Relaxed structures: Im-3m Cs(110) on P63/mmc Mg(0001)

5 cells of Cs(110) on 16 of Mg(0001), with [001] along [11-20]; the film is strained by +2.0% and −0.1% in the plane and +0.1% along its normal. The learned potential PET-MAD placed the film on the substrate, for up to three pairs of terminations. DFT then relaxed up to 6 Å on each side of the interface, with the rest of the substrate held and the rest of the film rigid, and the same atoms of each slab alone.

The interface (Cs15Mg80), relaxed in r2SCAN+rVV10:
95
Lattice="-6.2835 0 0 -3.1418 -21.7667 0 0 0 35.84" pbc="T T F"
Mg -7.854 -20.859 6.659
Mg -4.713 -20.859 6.659
Mg -6.283 -18.139 6.659
Mg -3.142 -18.139 6.659
Mg -7.854 -15.418 6.659
Mg -4.713 -15.418 6.659
Mg -6.283 -12.697 6.659
Mg -3.142 -12.697 6.659
Mg -4.713 -9.976 6.659
Mg -1.571 -9.976 6.659
Mg -6.283 -7.255 6.659
Mg -3.142 -7.255 6.659
Mg -4.713 -4.534 6.659
Mg -1.571 -4.534 6.659
Mg -6.283 -1.814 6.659
Mg -3.142 -1.814 6.659
Mg -6.282 -19.954 9.276
Mg -3.14 -19.954 9.276
Mg -7.853 -17.233 9.276
Mg -4.711 -17.233 9.276
Mg -6.282 -14.512 9.276
Mg -3.14 -14.512 9.276
Mg -7.853 -11.791 9.276
Mg -4.711 -11.791 9.276
Mg -6.282 -9.07 9.276
Mg -3.14 -9.07 9.276
Mg -4.711 -6.35 9.276
Mg -1.57 -6.35 9.276
Mg -6.282 -3.629 9.276
Mg -3.14 -3.629 9.276
Mg -4.711 -0.908 9.276
Mg -1.57 -0.908 9.276
Mg -7.854 -20.86 11.873
Mg -4.713 -20.86 11.873
Mg -6.284 -18.139 11.873
Mg -3.142 -18.139 11.873
Mg -7.854 -15.418 11.873
Mg -4.713 -15.418 11.873
Mg -6.284 -12.697 11.873
Mg -3.142 -12.697 11.873
Mg -4.713 -9.976 11.873
Mg -1.571 -9.976 11.873
Mg -6.284 -7.256 11.873
Mg -3.142 -7.256 11.873
Mg -4.713 -4.535 11.873
Mg -1.571 -4.535 11.873
Mg -6.284 -1.814 11.873
Mg -3.142 -1.814 11.873
Mg -3.137 -19.952 14.436
Mg -6.271 -14.524 14.439
Mg -7.857 -11.794 14.447
Mg -4.712 -6.361 14.428
Mg -1.578 -0.922 14.44
Mg -6.305 -19.941 14.46
Mg -7.854 -17.231 14.466
Mg -4.721 -17.228 14.487
Mg -3.147 -14.505 14.494
Mg -4.687 -11.774 14.465
Mg -6.265 -9.071 14.486
Mg -3.132 -9.07 14.472
Mg -1.556 -6.34 14.481
Mg -6.301 -3.618 14.456
Mg -3.129 -3.627 14.461
Mg -4.717 -0.9 14.498
Mg -4.729 -20.871 16.901
Mg -6.261 -12.704 16.922
Mg -4.735 -4.541 16.909
Mg -3.151 -18.166 17.029
Mg -7.831 -15.408 17.038
Mg -1.548 -9.999 17.047
Mg -3.156 -7.237 17.018
Mg -6.274 -18.152 17.145
Mg -6.27 -7.25 17.133
Mg -6.313 -1.818 17.113
Mg -3.164 -1.825 17.118
Mg -7.874 -20.85 17.185
Mg -4.707 -15.43 17.185
Mg -3.112 -12.698 17.177
Mg -4.696 -9.973 17.184
Mg -1.593 -4.548 17.201
Cs -4.909 -21.273 20.556
Cs -8.426 -16.942 20.62
Cs -5.658 -12.641 20.596
Cs -2.151 -8.346 20.617
Cs -4.921 -4.033 20.566
Cs -8.424 -21.338 24.825
Cs -5.283 -16.985 24.825
Cs -2.141 -12.632 24.825
Cs -5.283 -8.278 24.825
Cs -2.141 -3.925 24.825
Cs -5.281 -21.34 29.181
Cs -8.423 -16.986 29.181
Cs -5.281 -12.633 29.181
Cs -2.14 -8.28 29.181
Cs -5.281 -3.926 29.181

The strained slab of Im-3m Cs(110) alone (Cs15), relaxed in r2SCAN+rVV10:
15
Lattice="-6.2835 0 0 -3.1418 -21.7667 0 0 0 22.4" pbc="T T F"
Cs -5.206 -12.482 6.821
Cs -5.21 -21.214 6.859
Cs -8.347 -16.845 6.859
Cs -2.065 -8.121 6.857
Cs -5.207 -3.789 6.859
Cs -8.424 -21.338 11.224
Cs -5.283 -16.985 11.224
Cs -2.141 -12.632 11.224
Cs -5.283 -8.278 11.224
Cs -2.141 -3.925 11.224
Cs -5.281 -21.34 15.579
Cs -8.423 -16.986 15.579
Cs -5.281 -12.633 15.579
Cs -2.14 -8.28 15.579
Cs -5.281 -3.926 15.579
